Relaxed structures: R3m MoS2(0001) on Fd-3m C(110)

8 cells of MoS2(0001) on 8 of C(110), with [5-4-10] along [3-3-2]; the film is strained by +4.0% and −1.5% in the plane and −0.2% along its normal. The learned potential PET-MAD placed the film on the substrate, for up to three pairs of terminations. DFT then relaxed up to 6 Å on each side of the interface, with the rest of the substrate held and the rest of the film rigid, and the same atoms of each slab alone.

The interface (176 C, 16 H, 32 Mo and 64 S atoms), relaxed in r2SCAN+rVV10:
288
Lattice="-7.5494 -3.5588 0 5.0329 -7.1176 0 0 0 51.2" pbc="T T F"
H -2.518 -9.48 6.651
H -0.001 -9.48 6.651
H -3.775 -7.426 6.651
H -1.259 -7.426 6.651
H 1.258 -7.426 6.651
H 3.774 -7.426 6.651
H -5.034 -5.921 6.651
H -2.518 -5.921 6.651
H -0.001 -5.921 6.651
H 2.515 -5.921 6.651
H -6.292 -3.867 6.651
H -3.775 -3.867 6.651
H -1.259 -3.867 6.651
H 1.258 -3.867 6.651
H -2.518 -2.362 6.651
H -0.001 -2.362 6.651
C -2.517 -8.879 7.562
C 0 -8.879 7.562
C -3.775 -8.026 7.563
C -1.258 -8.026 7.563
C 1.258 -8.026 7.563
C -5.033 -5.32 7.562
C -2.517 -5.32 7.562
C 0 -5.32 7.562
C 2.516 -5.32 7.562
C -6.291 -4.468 7.563
C -3.775 -4.468 7.563
C -1.258 -4.468 7.563
C 1.258 -4.468 7.563
C -2.517 -1.761 7.562
C 0 -1.761 7.562
C -1.258 -0.909 7.563
C -2.517 -9.791 8.791
C -3.775 -7.115 8.791
C -1.259 -7.115 8.791
C 1.258 -7.115 8.791
C 3.774 -7.115 8.791
C -5.033 -6.232 8.791
C -2.517 -6.232 8.791
C 0 -6.232 8.791
C 2.516 -6.232 8.791
C -6.292 -3.556 8.791
C -3.775 -3.556 8.791
C -1.259 -3.556 8.791
C 1.258 -3.556 8.791
C -5.033 -2.673 8.791
C -2.517 -2.673 8.791
C 0 -2.673 8.791
C -2.516 -8.898 10.047
C 0 -8.898 10.047
C -3.775 -8.008 10.047
C -1.259 -8.008 10.047
C 1.258 -8.008 10.047
C -5.033 -5.339 10.047
C -2.516 -5.339 10.047
C 0 -5.339 10.047
C 2.517 -5.339 10.047
C -6.292 -4.449 10.047
C -3.775 -4.449 10.047
C -1.259 -4.449 10.047
C 1.258 -4.449 10.047
C -2.516 -1.78 10.047
C 0 -1.78 10.047
C -1.259 -0.89 10.047
C -2.516 -9.787 11.301
C -3.775 -7.118 11.301
C -1.258 -7.118 11.301
C 1.258 -7.118 11.301
C 3.775 -7.118 11.301
C -5.033 -6.228 11.301
C -2.517 -6.228 11.301
C 0 -6.228 11.301
C 2.517 -6.228 11.301
C -6.291 -3.559 11.301
C -3.775 -3.559 11.301
C -1.258 -3.559 11.301
C 1.258 -3.559 11.301
C -5.033 -2.669 11.301
C -2.516 -2.669 11.301
C 0 -2.669 11.301
C -2.516 -8.897 12.56
C 0 -8.897 12.56
C -3.775 -8.007 12.56
C -1.258 -8.007 12.56
C 1.258 -8.007 12.56
C -5.033 -5.338 12.56
C -2.516 -5.338 12.56
C 0 -5.338 12.56
C 2.517 -5.338 12.56
C -6.291 -4.449 12.56
C -3.775 -4.449 12.56
C -1.258 -4.449 12.56
C 1.258 -4.449 12.56
C -2.516 -1.779 12.56
C 0 -1.779 12.56
C -1.258 -0.89 12.56
C -2.516 -9.787 13.818
C -3.775 -7.118 13.818
C -1.258 -7.118 13.818
C 1.258 -7.118 13.818
C 3.775 -7.118 13.818
C -5.033 -6.228 13.818
C -2.517 -6.228 13.818
C 0 -6.228 13.818
C 2.517 -6.228 13.818
C -6.291 -3.559 13.818
C -3.775 -3.559 13.818
C -1.258 -3.559 13.818
C 1.258 -3.559 13.818
C -5.033 -2.669 13.818
C -2.516 -2.669 13.818
C 0 -2.669 13.818
C -2.516 -8.897 15.076
C 0 -8.897 15.076
C -3.775 -8.007 15.076
C -1.258 -8.007 15.076
C 1.258 -8.007 15.076
C -5.033 -5.338 15.076
C -2.516 -5.338 15.076
C 0 -5.338 15.076
C 2.517 -5.338 15.076
C -6.291 -4.449 15.076
C -3.775 -4.449 15.076
C -1.258 -4.449 15.076
C 1.258 -4.449 15.076
C -2.516 -1.779 15.076
C 0 -1.779 15.076
C -1.258 -0.89 15.076
C -2.516 -9.787 16.334
C -3.775 -7.118 16.334
C -1.258 -7.118 16.334
C 1.258 -7.118 16.334
C 3.775 -7.118 16.334
C -5.033 -6.228 16.334
C -2.517 -6.228 16.334
C 0 -6.228 16.334
C 2.517 -6.228 16.334
C -6.291 -3.559 16.334
C -3.775 -3.559 16.334
C -1.258 -3.559 16.334
C 1.258 -3.559 16.334
C -5.033 -2.669 16.334
C -2.516 -2.669 16.334
C 0 -2.669 16.334
C -2.518 -8.896 17.588
C 0 -8.895 17.588
C -3.775 -8.01 17.587
C -1.259 -8.012 17.587
C 1.258 -8.012 17.587
C -5.034 -5.336 17.588
C -2.516 -5.334 17.588
C 0.003 -5.334 17.586
C 2.517 -5.335 17.587
C -6.292 -4.452 17.587
C -3.776 -4.452 17.588
C -1.256 -4.452 17.587
C 1.26 -4.451 17.586
C -2.515 -1.776 17.586
C 0 -1.776 17.587
C -1.258 -0.893 17.586
C -2.517 -9.824 18.881
C -3.774 -7.085 18.88
C -1.257 -7.084 18.88
C 1.258 -7.084 18.88
C 3.773 -7.082 18.879
C -5.033 -6.265 18.881
C -2.516 -6.265 18.88
C 0 -6.264 18.878
C 2.515 -6.262 18.88
C -6.29 -3.525 18.881
C -3.774 -3.525 18.883
C -1.26 -3.522 18.881
C 1.258 -3.524 18.878
C -5.032 -2.704 18.882
C -2.517 -2.702 18.881
C 0 -2.704 18.88
C -2.519 -8.796 19.939
C 0 -8.793 19.941
C -3.774 -8.114 19.939
C -1.259 -8.117 19.932
C 1.257 -8.112 19.935
C -5.032 -5.236 19.939
C -2.516 -5.234 19.931
C -0.001 -5.232 19.933
C 2.514 -5.234 19.94
C -6.291 -4.556 19.938
C -3.776 -4.556 19.942
C -1.257 -4.554 19.936
C 1.26 -4.551 19.937
C -2.515 -1.671 19.937
C 0 -1.674 19.936
C -1.259 -0.992 19.938
S -4.685 -6.988 23.148
S 3.804 -6.553 23.146
S -1.537 -7.872 23.174
S 0.658 -5.677 23.169
S -2.482 -4.771 23.183
S -5.627 -3.868 23.158
S -0.285 -2.559 23.154
S -3.427 -1.667 23.18
Mo -0.188 -9.206 24.714
Mo -3.333 -8.318 24.696
Mo 2.019 -6.989 24.707
Mo -1.13 -6.094 24.721
Mo -4.278 -5.203 24.705
Mo 1.075 -3.875 24.697
Mo -2.071 -2.983 24.716
Mo 0.129 -0.759 24.692
S -4.687 -6.998 26.238
S 3.813 -6.553 26.236
S 0.669 -5.66 26.249
S -5.637 -3.883 26.243
S -0.272 -2.547 26.24
S -1.549 -7.886 26.252
S -2.491 -4.771 26.258
S -3.427 -1.656 26.255
S -1.912 -9.721 29.298
S 0.29 -7.497 29.298
S -2.856 -6.607 29.298
S -6.001 -5.717 29.298
S 2.492 -5.272 29.298
S -0.654 -4.383 29.298
S -3.8 -3.493 29.298
S -1.598 -1.269 29.298
Mo -1.502 -7.93 30.844
Mo -4.648 -7.04 30.844
Mo 3.845 -6.595 30.844
Mo 0.699 -5.706 30.844
Mo -2.446 -4.816 30.844
Mo -5.592 -3.926 30.844
Mo -0.244 -2.592 30.844
Mo -3.39 -1.702 30.844
S -1.915 -9.719 32.388
S 0.287 -7.494 32.388
S -2.858 -6.605 32.388
S -6.004 -5.715 32.388
S 2.489 -5.27 32.388
S -0.656 -4.381 32.388
S -3.802 -3.491 32.388
S -1.6 -1.267 32.388
S -0.13 -9.276 35.49
S -3.275 -8.386 35.49
S 2.072 -7.052 35.49
S -1.073 -6.162 35.49
S -4.219 -5.272 35.49
S 1.129 -3.938 35.49
S -2.017 -3.048 35.49
S 0.185 -0.824 35.49
Mo -1.922 -9.709 37.035
Mo 0.28 -7.485 37.035
Mo -2.866 -6.595 37.035
Mo -6.011 -5.706 37.035
Mo 2.482 -5.261 37.035
Mo -0.664 -4.371 37.035
Mo -3.809 -3.481 37.035
Mo -1.607 -1.257 37.035
S -0.132 -9.274 38.58
S -3.278 -8.384 38.58
S 2.07 -7.05 38.58
S -1.076 -6.16 38.58
S -4.221 -5.27 38.58
S 1.126 -3.936 38.58
S -2.019 -3.046 38.58
S 0.183 -0.822 38.58
S -1.469 -7.973 41.612
S -4.614 -7.084 41.612
S 3.879 -6.639 41.612
S 0.733 -5.749 41.612
S -2.412 -4.859 41.612
S -5.558 -3.97 41.612
S -0.211 -2.635 41.612
S -3.356 -1.746 41.612
Mo -0.116 -9.298 43.156
Mo -3.262 -8.408 43.156
Mo 2.086 -7.074 43.156
Mo -1.06 -6.184 43.156
Mo -4.205 -5.294 43.156
Mo 1.142 -3.96 43.156
Mo -2.003 -3.07 43.156
Mo 0.198 -0.846 43.156
S -1.471 -7.973 44.701
S -4.617 -7.083 44.701
S 3.877 -6.638 44.701
S 0.731 -5.748 44.701
S -2.415 -4.859 44.701
S -5.56 -3.969 44.701
S -0.213 -2.634 44.701
S -3.358 -1.745 44.701

The strained slab of R3m MoS2(0001) alone (32 Mo and 64 S atoms), relaxed in r2SCAN+rVV10:
96
Lattice="-7.5494 -3.5588 0 5.0329 -7.1176 0 0 0 34.56" pbc="T T F"
S -1.554 -7.881 6.507
S -4.7 -6.992 6.507
S 3.793 -6.547 6.507
S 0.648 -5.657 6.507
S -2.498 -4.767 6.507
S -5.644 -3.878 6.507
S -0.296 -2.543 6.507
S -3.442 -1.653 6.507
Mo -0.199 -9.205 8.049
Mo -3.345 -8.316 8.049
Mo 2.002 -6.981 8.049
Mo -1.143 -6.091 8.049
Mo -4.289 -5.202 8.049
Mo 1.059 -3.867 8.049
Mo -2.087 -2.977 8.049
Mo 0.115 -0.753 8.049
S -1.555 -7.881 9.589
S -4.7 -6.992 9.589
S 3.793 -6.547 9.589
S 0.647 -5.657 9.589
S -2.498 -4.767 9.589
S -5.644 -3.877 9.589
S -0.296 -2.543 9.589
S -3.442 -1.653 9.589
S -1.946 -9.693 12.644
S 0.256 -7.468 12.644
S -2.89 -6.579 12.644
S -6.035 -5.689 12.644
S 2.458 -5.244 12.644
S -0.688 -4.354 12.644
S -3.834 -3.465 12.644
S -1.632 -1.241 12.644
Mo -1.536 -7.902 14.19
Mo -4.682 -7.012 14.19
Mo 3.811 -6.567 14.19
Mo 0.665 -5.677 14.19
Mo -2.48 -4.788 14.19
Mo -5.626 -3.898 14.19
Mo -0.278 -2.563 14.19
Mo -3.424 -1.674 14.19
S -1.949 -9.691 15.734
S 0.253 -7.466 15.734
S -2.892 -6.577 15.734
S -6.038 -5.687 15.734
S 2.455 -5.242 15.734
S -0.69 -4.352 15.734
S -3.836 -3.463 15.734
S -1.634 -1.238 15.734
S -0.164 -9.248 18.836
S -3.309 -8.358 18.836
S 2.038 -7.024 18.836
S -1.107 -6.134 18.836
S -4.253 -5.244 18.836
S 1.095 -3.91 18.836
S -2.051 -3.02 18.836
S 0.151 -0.796 18.836
Mo -1.956 -9.681 20.381
Mo 0.246 -7.457 20.381
Mo -2.9 -6.567 20.381
Mo -6.045 -5.677 20.381
Mo 2.448 -5.232 20.381
Mo -0.698 -4.343 20.381
Mo -3.843 -3.453 20.381
Mo -1.641 -1.229 20.381
S -0.166 -9.246 21.926
S -3.312 -8.356 21.926
S 2.036 -7.021 21.926
S -1.11 -6.132 21.926
S -4.255 -5.242 21.926
S 1.092 -3.907 21.926
S -2.053 -3.018 21.926
S 0.149 -0.793 21.926
S -1.503 -7.945 24.959
S -4.648 -7.056 24.959
S 3.845 -6.611 24.959
S 0.699 -5.721 24.959
S -2.446 -4.831 24.959
S -5.592 -3.941 24.959
S -0.245 -2.607 24.959
S -3.39 -1.717 24.959
Mo -0.15 -9.27 26.502
Mo -3.296 -8.38 26.502
Mo 2.052 -7.045 26.502
Mo -1.094 -6.156 26.502
Mo -4.239 -5.266 26.502
Mo 1.108 -3.931 26.502
Mo -2.038 -3.042 26.502
Mo 0.164 -0.817 26.502
S -1.505 -7.944 28.047
S -4.651 -7.055 28.047
S 3.843 -6.61 28.047
S 0.697 -5.72 28.047
S -2.449 -4.83 28.047
S -5.594 -3.941 28.047
S -0.247 -2.606 28.047
S -3.392 -1.716 28.047
